Relaxed structures from a DFT study of (2,4-dimethylpentadienyl)(ethylcyclopentadienyl)ruthenium adsorbed on bare α-MoO3(010)

They can include metastable forms and reference structures, such as a clean host or a free molecule. Learned potentials proposed many of the starting structures, and made any amorphous part.

A slab (14 C, 20 H, 18 Mo, 54 O and 1 Ru atoms), relaxed in r2SCAN+rVV10 with the first 27 atoms held:
107
Lattice="11.0355 0 0 0 11.7096 0 0 0 30" pbc="T T F"
O 2.753 3.767 5
O 6.432 3.767 5
O 10.111 3.767 5
O 2.753 7.671 5
O 6.432 7.671 5
O 10.111 7.671 5
O 2.753 11.574 5
O 6.432 11.574 5
O 10.111 11.574 5
Mo 2.754 3.602 6.657
Mo 6.432 3.602 6.657
Mo 10.111 3.602 6.657
Mo 2.754 7.505 6.657
Mo 6.432 7.505 6.657
Mo 10.111 7.505 6.657
Mo 2.754 11.409 6.657
Mo 6.432 11.409 6.657
Mo 10.111 11.409 6.657
O 2.754 1.868 6.876
O 6.432 1.868 6.876
O 10.111 1.868 6.876
O 2.754 5.771 6.876
O 6.432 5.771 6.876
O 10.111 5.771 6.876
O 2.754 9.674 6.876
O 6.432 9.674 6.876
O 10.111 9.674 6.876
O 0.915 3.885 7.196
O 4.595 3.873 7.197
O 8.271 3.886 7.202
O 0.917 7.813 7.192
O 4.594 7.78 7.201
O 8.27 7.793 7.19
O 4.583 11.68 7.196
O 8.274 11.696 7.19
O 0.916 11.704 7.265
O 10.111 0.003 8.974
O 2.738 3.894 9.004
O 10.121 3.906 8.995
O 2.741 7.813 9.015
O 10.116 7.827 8.982
O 2.725 11.704 9.035
O 6.438 11.703 9.044
O 6.452 3.886 9.074
O 6.449 7.796 9.067
O 0.902 5.925 9.251
O 8.29 9.801 9.332
O 4.584 1.937 9.393
O 0.899 1.987 9.386
O 8.301 1.966 9.41
O 4.59 5.843 9.413
O 8.296 5.897 9.399
O 4.589 9.762 9.385
Mo 0.902 0.226 9.475
Mo 0.925 4.184 9.498
Mo 0.92 8.018 9.535
O 0.893 9.81 9.458
Mo 8.254 0.19 9.56
Mo 4.592 3.75 9.61
Mo 8.276 4.124 9.585
Mo 4.592 7.654 9.604
Mo 8.278 8.026 9.569
Mo 4.587 11.564 9.604
O 0.836 0.097 11.226
O 0.959 4.08 11.188
O 0.914 7.747 11.2
O 8.345 7.935 11.25
O 8.283 11.706 11.244
O 4.535 3.86 11.281
O 8.319 3.957 11.259
O 4.544 7.825 11.27
O 4.549 11.688 11.285
H 0.019 2.439 11.873
H 10.453 9.62 11.865
H 9.401 1.671 12.039
H 1.786 2.35 12.092
H 2.086 9.584 12.345
C 10.349 1.92 12.498
H 3.212 1.3 12.553
C 2.243 1.704 12.827
C 10.928 9.854 12.805
C 1.319 9.844 13.059
Ru 0.609 0.211 13.232
H 8.28 10.554 13.263
H 8.558 8.112 13.686
C 10.379 1.973 13.888
C 10.246 10.243 13.976
H 8.325 1.406 14.064
C 1.915 1.76 14.183
C 8.772 10.215 14.178
C 1.517 10.257 14.39
C 8.318 8.786 14.507
C 0.565 1.91 14.637
H 7.237 8.766 14.646
C 9.091 1.912 14.651
H 3.768 0.875 14.795
H 8.749 2.94 14.802
H 2.47 10.36 14.885
C 0.228 10.563 14.94
H 8.494 10.892 14.988
C 2.964 1.475 15.219
H 8.794 8.419 15.42
H 3.401 2.429 15.527
H 9.191 1.435 15.627
H 0.433 1.816 15.711
H 0.037 10.913 15.945
H 2.563 0.984 16.107

A slab (14 C, 20 H, 18 Mo, 54 O and 1 Ru atoms), relaxed in r2SCAN+rVV10 with the first 27 atoms held:
107
Lattice="11.0355 0 0 0 11.7096 0 0 0 30" pbc="T T F"
O 2.753 3.767 5
O 6.432 3.767 5
O 10.111 3.767 5
O 2.753 7.671 5
O 6.432 7.671 5
O 10.111 7.671 5
O 2.753 11.574 5
O 6.432 11.574 5
O 10.111 11.574 5
Mo 2.754 3.602 6.657
Mo 6.432 3.602 6.657
Mo 10.111 3.602 6.657
Mo 2.754 7.505 6.657
Mo 6.432 7.505 6.657
Mo 10.111 7.505 6.657
Mo 2.754 11.409 6.657
Mo 6.432 11.409 6.657
Mo 10.111 11.409 6.657
O 2.754 1.868 6.876
O 6.432 1.868 6.876
O 10.111 1.868 6.876
O 2.754 5.771 6.876
O 6.432 5.771 6.876
O 10.111 5.771 6.876
O 2.754 9.674 6.876
O 6.432 9.674 6.876
O 10.111 9.674 6.876
O 0.915 3.898 7.196
O 4.593 3.897 7.195
O 8.271 3.895 7.195
O 0.913 7.8 7.198
O 4.592 7.798 7.193
O 8.272 7.801 7.199
O 0.91 11.702 7.205
O 4.594 11.703 7.184
O 8.276 11.7 7.202
O 2.761 0.008 8.992
O 6.431 0 9.009
O 2.752 3.91 9.024
O 6.433 3.905 9.028
O 10.112 3.912 9.016
O 2.751 7.811 9.027
O 6.43 7.816 9.022
O 10.11 7.81 9.032
O 10.112 0.003 9.069
O 0.91 2.024 9.332
O 8.27 5.918 9.342
O 4.594 2.015 9.351
O 8.284 2.02 9.354
O 0.915 5.924 9.36
O 4.594 5.918 9.366
O 0.913 9.826 9.367
O 4.591 9.825 9.35
O 8.275 9.822 9.391
Mo 0.93 0.278 9.542
Mo 4.595 0.265 9.562
Mo 8.26 0.273 9.575
Mo 0.914 4.177 9.558
Mo 4.592 4.168 9.572
Mo 8.271 4.173 9.562
Mo 0.914 8.077 9.573
Mo 4.591 8.075 9.572
Mo 8.267 8.069 9.568
O 1.031 0.138 11.211
O 4.58 0.113 11.228
O 8.149 0.144 11.243
O 0.903 4.003 11.224
O 4.587 4.006 11.236
O 8.284 4.02 11.228
O 0.921 7.919 11.238
O 4.592 7.933 11.236
O 8.252 7.882 11.231
H 10.711 10.247 12.055
H 10.553 1.856 12.226
H 9.05 9.707 12.562
C 10.017 10.074 12.866
H 8.112 2.315 13.25
H 1.866 0.786 13.317
C 10.289 1.814 13.271
H 2.056 3.286 13.369
H 1.562 10.088 13.439
H 7.563 10.058 13.519
C 8.995 2.064 13.816
H 3.455 2.514 14.116
H 1.257 8.475 14.055
C 10.591 9.747 14.112
C 1.637 1.336 14.23
C 2.381 2.676 14.212
C 1.038 9.534 14.218
C 0.162 1.534 14.338
Ru 9.561 11.694 14.29
C 7.663 10.634 14.428
H 6.768 11.187 14.694
H 1.983 0.728 15.071
H 2.197 3.241 15.128
C 9.086 1.911 15.231
H 1.432 9.825 15.193
C 9.83 9.773 15.32
C 10.436 1.572 15.549
C 8.492 10.236 15.507
H 8.274 2.027 15.933
H 10.402 9.627 16.233
H 10.833 1.403 16.54
C 8.045 10.482 16.924
H 7.328 11.301 16.964
H 7.541 9.589 17.307
H 8.88 10.711 17.587

A slab (14 C, 20 H, 18 Mo, 54 O and 1 Ru atoms), relaxed in r2SCAN+rVV10 with the first 27 atoms held:
107
Lattice="11.0355 0 0 0 11.7096 0 0 0 30" pbc="T T F"
O 2.753 3.767 5
O 6.432 3.767 5
O 10.111 3.767 5
O 2.753 7.671 5
O 6.432 7.671 5
O 10.111 7.671 5
O 2.753 11.574 5
O 6.432 11.574 5
O 10.111 11.574 5
Mo 2.754 3.602 6.657
Mo 6.432 3.602 6.657
Mo 10.111 3.602 6.657
Mo 2.754 7.505 6.657
Mo 6.432 7.505 6.657
Mo 10.111 7.505 6.657
Mo 2.754 11.409 6.657
Mo 6.432 11.409 6.657
Mo 10.111 11.409 6.657
O 2.754 1.868 6.876
O 6.432 1.868 6.876
O 10.111 1.868 6.876
O 2.754 5.771 6.876
O 6.432 5.771 6.876
O 10.111 5.771 6.876
O 2.754 9.674 6.876
O 6.432 9.674 6.876
O 10.111 9.674 6.876
O 0.915 3.896 7.198
O 4.593 3.897 7.194
O 8.272 3.895 7.195
O 0.915 7.799 7.198
O 4.592 7.801 7.197
O 8.271 7.799 7.193
O 0.916 11.703 7.201
O 4.592 11.702 7.199
O 8.271 11.703 7.192
O 2.754 0.005 9.027
O 6.432 0.005 9.021
O 10.11 0.005 9.015
O 2.753 3.909 9.025
O 6.433 3.908 9.023
O 10.113 3.907 9.027
O 2.753 7.81 9.032
O 6.432 7.814 9.028
O 10.11 7.813 9.021
O 4.591 2.021 9.339
O 0.919 9.823 9.349
O 8.272 9.826 9.349
O 0.917 2.014 9.357
O 8.272 2.012 9.358
O 0.914 5.922 9.363
O 4.593 5.924 9.352
O 8.272 5.922 9.362
O 4.588 9.827 9.371
Mo 0.91 0.267 9.551
Mo 4.597 0.276 9.555
Mo 8.272 0.264 9.569
Mo 0.915 4.174 9.569
Mo 4.595 4.178 9.563
Mo 8.272 4.173 9.571
Mo 0.911 8.074 9.565
Mo 4.594 8.075 9.573
Mo 8.271 8.077 9.571
O 0.892 0.098 11.221
O 4.609 0.138 11.225
O 8.279 0.109 11.235
O 0.919 4.008 11.234
O 4.598 4.018 11.228
O 8.271 4.013 11.233
O 0.893 7.929 11.232
O 4.6 7.912 11.236
O 8.277 7.936 11.236
H 2.61 10.183 12.084
H 2.688 1.856 12.426
C 2.891 9.854 13.072
H 0.723 1.167 13.34
H 4.917 10.746 13.333
H 4.183 1.968 13.37
C 3.111 2.162 13.383
H 10.3 11.091 13.392
H 2.974 3.243 13.477
H 1.129 8.64 13.708
C 4.116 10.15 13.739
C 2.107 9.035 13.933
C 1.123 0.987 14.332
C 2.446 1.473 14.541
C 10.213 11.139 14.478
H 9.329 0.031 14.714
H 6.81 10.271 14.783
H 10.038 10.136 14.867
Ru 2.429 11.007 14.896
C 4.098 9.529 15.025
C 0.389 0.051 15.119
C 2.836 8.86 15.145
C 3.19 1.177 15.712
H 4.247 1.416 15.669
C 6.337 10.47 15.746
H 5.964 11.495 15.733
H 2.51 8.294 16.006
H 5.619 8.463 16.014
C 5.212 9.482 16.021
C 0.857 11.296 16.376
H 7.108 10.399 16.514
H 2.762 1.257 16.702
H 0.338 10.436 16.787
H 4.804 9.634 17.024
H 1.253 0.258 17.124

A slab (14 C, 20 H, 18 Mo, 54 O and 1 Ru atoms), relaxed in r2SCAN+rVV10 with the first 27 atoms held:
107
Lattice="11.0355 0 0 0 11.7096 0 0 0 30" pbc="T T F"
O 2.753 3.767 5
O 6.432 3.767 5
O 10.111 3.767 5
O 2.753 7.671 5
O 6.432 7.671 5
O 10.111 7.671 5
O 2.753 11.574 5
O 6.432 11.574 5
O 10.111 11.574 5
Mo 2.754 3.602 6.657
Mo 6.432 3.602 6.657
Mo 10.111 3.602 6.657
Mo 2.754 7.505 6.657
Mo 6.432 7.505 6.657
Mo 10.111 7.505 6.657
Mo 2.754 11.409 6.657
Mo 6.432 11.409 6.657
Mo 10.111 11.409 6.657
O 2.754 1.868 6.876
O 6.432 1.868 6.876
O 10.111 1.868 6.876
O 2.754 5.771 6.876
O 6.432 5.771 6.876
O 10.111 5.771 6.876
O 2.754 9.674 6.876
O 6.432 9.674 6.876
O 10.111 9.674 6.876
O 0.914 3.897 7.193
O 4.593 3.898 7.2
O 8.27 3.896 7.195
O 0.916 7.798 7.198
O 4.592 7.798 7.2
O 8.271 7.799 7.196
O 0.915 11.703 7.196
O 4.593 11.702 7.195
O 8.273 11.702 7.195
O 2.756 0.002 9.028
O 6.434 0.002 9.021
O 10.111 0.005 9.036
O 2.749 3.908 9.005
O 6.428 3.907 9.029
O 10.111 3.907 9.02
O 2.756 7.811 9.035
O 6.431 7.81 9.022
O 10.111 7.81 9.027
O 0.917 2.017 9.346
O 4.592 2.014 9.333
O 8.27 2.019 9.353
O 0.916 5.92 9.361
O 4.591 5.917 9.371
O 8.269 5.918 9.35
O 0.915 9.827 9.357
O 4.593 9.825 9.363
O 8.272 9.822 9.367
Mo 4.585 4.166 9.547
Mo 0.918 0.271 9.572
Mo 4.597 0.269 9.563
Mo 8.272 0.271 9.573
Mo 0.91 4.171 9.559
Mo 8.271 4.17 9.565
Mo 0.914 8.079 9.57
Mo 4.596 8.078 9.571
Mo 8.271 8.073 9.569
O 0.932 0.13 11.238
O 4.612 0.135 11.232
O 8.255 0.128 11.237
O 0.92 4.005 11.225
O 4.543 3.978 11.213
O 8.284 4.021 11.231
O 0.904 7.929 11.235
O 4.616 7.918 11.237
O 8.261 7.905 11.233
H 3.032 5.681 12.342
H 6.097 2.67 12.804
H 6.114 5.358 12.764
H 2.51 3.529 13.037
H 3.359 1.395 13.077
H 1.624 6.325 13.184
C 2.685 6.083 13.294
H 6.833 7.585 13.415
H 3.211 7.015 13.492
C 6.287 3.315 13.648
C 6.303 4.739 13.628
C 3.146 1.268 14.137
C 2.702 3.724 14.086
H 5.23 7.523 14.138
H 2.194 0.736 14.226
C 2.846 5.102 14.42
C 6.289 7.66 14.357
H 3.918 0.633 14.573
H 6.429 8.672 14.736
C 3.055 2.582 14.862
C 6.582 5.212 14.945
C 6.564 2.896 14.981
Ru 4.688 4.029 15.001
H 6.624 1.874 15.323
C 6.783 6.634 15.367
H 7.857 6.779 15.533
C 3.28 5.545 15.697
C 6.748 4.063 15.785
H 3.566 6.591 15.762
C 3.477 2.691 16.213
H 6.304 6.787 16.339
H 3.922 1.801 16.646
H 2.882 5.143 16.617
H 6.989 4.083 16.837
H 2.952 3.31 16.927

A slab (14 C, 20 H, 18 Mo, 54 O and 1 Ru atoms), relaxed in r2SCAN+rVV10 with the first 27 atoms held:
107
Lattice="11.0355 0 0 0 11.7096 0 0 0 30" pbc="T T F"
O 2.753 3.767 5
O 6.432 3.767 5
O 10.111 3.767 5
O 2.753 7.671 5
O 6.432 7.671 5
O 10.111 7.671 5
O 2.753 11.574 5
O 6.432 11.574 5
O 10.111 11.574 5
Mo 2.754 3.602 6.657
Mo 6.432 3.602 6.657
Mo 10.111 3.602 6.657
Mo 2.754 7.505 6.657
Mo 6.432 7.505 6.657
Mo 10.111 7.505 6.657
Mo 2.754 11.409 6.657
Mo 6.432 11.409 6.657
Mo 10.111 11.409 6.657
O 2.754 1.868 6.876
O 6.432 1.868 6.876
O 10.111 1.868 6.876
O 2.754 5.771 6.876
O 6.432 5.771 6.876
O 10.111 5.771 6.876
O 2.754 9.674 6.876
O 6.432 9.674 6.876
O 10.111 9.674 6.876
O 0.914 3.897 7.193
O 4.594 3.898 7.202
O 8.27 3.894 7.196
O 0.915 7.797 7.198
O 4.592 7.797 7.2
O 8.271 7.798 7.197
O 0.915 11.703 7.196
O 4.593 11.701 7.195
O 8.273 11.701 7.195
O 2.757 0.006 9.025
O 6.434 0.006 9.017
O 10.112 0.009 9.037
O 2.749 3.911 9
O 6.427 3.912 9.027
O 10.113 3.912 9.023
O 2.756 7.814 9.032
O 6.43 7.812 9.017
O 10.111 7.813 9.026
O 4.592 2.011 9.341
O 0.918 2.016 9.353
O 8.27 2.015 9.357
O 0.917 5.916 9.367
O 4.59 5.912 9.372
O 8.269 5.912 9.353
O 0.916 9.825 9.36
O 4.593 9.822 9.366
O 8.272 9.816 9.375
Mo 4.584 4.157 9.544
Mo 0.919 0.264 9.574
Mo 4.598 0.259 9.562
Mo 8.272 0.26 9.575
Mo 0.912 4.163 9.562
Mo 8.272 4.158 9.566
Mo 0.913 8.073 9.569
Mo 4.596 8.07 9.567
Mo 8.27 8.061 9.57
O 0.937 0.126 11.242
O 4.616 0.124 11.233
O 8.251 0.124 11.242
O 0.933 4.004 11.232
O 4.54 3.977 11.216
O 8.278 4.015 11.235
O 0.904 7.927 11.237
O 4.619 7.91 11.236
O 8.255 7.894 11.237
H 3.086 5.791 12.311
H 6.051 5.492 12.687
H 6.144 2.809 12.767
H 3.519 1.526 12.962
H 2.607 3.62 12.963
H 1.606 6.319 13.103
C 2.677 6.158 13.252
H 6.702 7.76 13.29
H 3.123 7.125 13.478
C 6.337 3.473 13.595
C 6.29 4.895 13.554
C 3.283 1.363 14.012
C 2.775 3.8 14.019
H 2.337 0.815 14.056
H 5.138 7.667 14.091
C 6.203 7.832 14.257
H 4.054 0.726 14.448
C 2.861 5.178 14.373
H 6.336 8.852 14.618
C 3.146 2.65 14.772
C 6.675 3.085 14.922
C 6.599 5.4 14.856
Ru 4.743 4.155 14.983
H 6.785 2.071 15.276
C 6.774 6.833 15.252
H 7.851 7.009 15.36
C 6.837 4.268 15.7
C 3.271 5.622 15.654
H 3.515 6.675 15.738
C 3.553 2.732 16.126
H 6.343 6.982 16.246
H 4.011 1.844 16.546
H 2.895 5.181 16.567
H 7.1 4.311 16.747
H 3.018 3.336 16.846

A slab (18 Mo and 54 O atoms), relaxed in r2SCAN+rVV10 with the first 27 atoms held:
72
Lattice="11.0355 0 0 0 11.7096 0 0 0 23" pbc="T T F"
O 2.753 3.767 5
O 6.432 3.767 5
O 10.111 3.767 5
O 2.753 7.671 5
O 6.432 7.671 5
O 10.111 7.671 5
O 2.753 11.574 5
O 6.432 11.574 5
O 10.111 11.574 5
Mo 2.754 3.602 6.657
Mo 6.432 3.602 6.657
Mo 10.111 3.602 6.657
Mo 2.754 7.505 6.657
Mo 6.432 7.505 6.657
Mo 10.111 7.505 6.657
Mo 2.754 11.409 6.657
Mo 6.432 11.409 6.657
Mo 10.111 11.409 6.657
O 2.754 1.868 6.876
O 6.432 1.868 6.876
O 10.111 1.868 6.876
O 2.754 5.771 6.876
O 6.432 5.771 6.876
O 10.111 5.771 6.876
O 2.754 9.674 6.876
O 6.432 9.674 6.876
O 10.111 9.674 6.876
O 0.915 3.898 7.196
O 4.593 3.862 7.202
O 8.271 3.899 7.196
O 0.915 7.801 7.196
O 4.593 7.765 7.202
O 8.271 7.801 7.196
O 0.915 11.706 7.196
O 4.593 11.669 7.202
O 8.271 11.705 7.196
O 2.755 3.881 9.045
O 6.431 3.881 9.045
O 10.111 3.891 9.033
O 2.755 7.784 9.044
O 6.431 7.784 9.045
O 10.111 7.794 9.033
O 2.755 11.687 9.044
O 6.431 11.687 9.045
O 10.111 11.698 9.033
O 0.916 2.018 9.343
O 8.27 2.018 9.343
O 0.916 5.921 9.343
O 8.27 5.921 9.343
O 0.916 9.825 9.342
O 8.27 9.825 9.342
O 4.593 1.881 9.366
O 4.593 5.784 9.367
O 4.593 9.687 9.366
Mo 0.915 0.284 9.57
Mo 8.271 0.284 9.57
Mo 4.593 3.62 9.594
Mo 0.915 4.187 9.57
Mo 8.271 4.187 9.57
Mo 4.593 7.523 9.594
Mo 0.915 8.09 9.569
Mo 8.271 8.09 9.569
Mo 4.593 11.426 9.594
O 0.908 0.12 11.227
O 8.278 0.12 11.227
O 0.907 4.023 11.227
O 8.279 4.024 11.227
O 4.593 7.695 11.25
O 0.908 7.927 11.227
O 8.279 7.927 11.227
O 4.593 11.598 11.25
O 4.592 3.791 11.25

The free adsorbate (14 C, 20 H and 1 Ru atoms), relaxed in r2SCAN+rVV10:
35
pbc="F F F"
Ru 0.606 0.159 -0.44
C -0.132 -1.726 -1.334
C -0.718 -1.576 -0.036
C -2.178 -1.58 0.277
C -2.718 -3 0.465
C 0.359 -1.563 0.909
C 1.589 -1.699 0.195
C 1.277 -1.802 -1.198
H -0.678 -1.753 -2.266
H -2.359 -0.994 1.182
H -2.723 -1.085 -0.532
H -2.201 -3.505 1.283
H -2.569 -3.594 -0.438
H -3.786 -2.988 0.693
H 0.249 -1.495 1.982
H 2.578 -1.738 0.627
H 1.987 -1.903 -2.004
C -0.531 1.613 -1.572
C -0.611 1.921 -0.18
C -1.941 1.969 0.521
C 0.565 2.057 0.619
C 1.899 1.75 0.213
C 2.945 1.611 1.286
C 2.2 1.444 -1.148
H -1.469 1.294 -2.021
H 0.086 2.187 -2.248
H -2.667 1.334 0.013
H -2.336 2.989 0.502
H -1.87 1.654 1.564
H 0.405 2.182 1.687
H 2.516 1.311 2.243
H 3.465 2.563 1.43
H 3.694 0.874 0.994
H 1.887 2.09 -1.956
H 3.178 0.998 -1.311
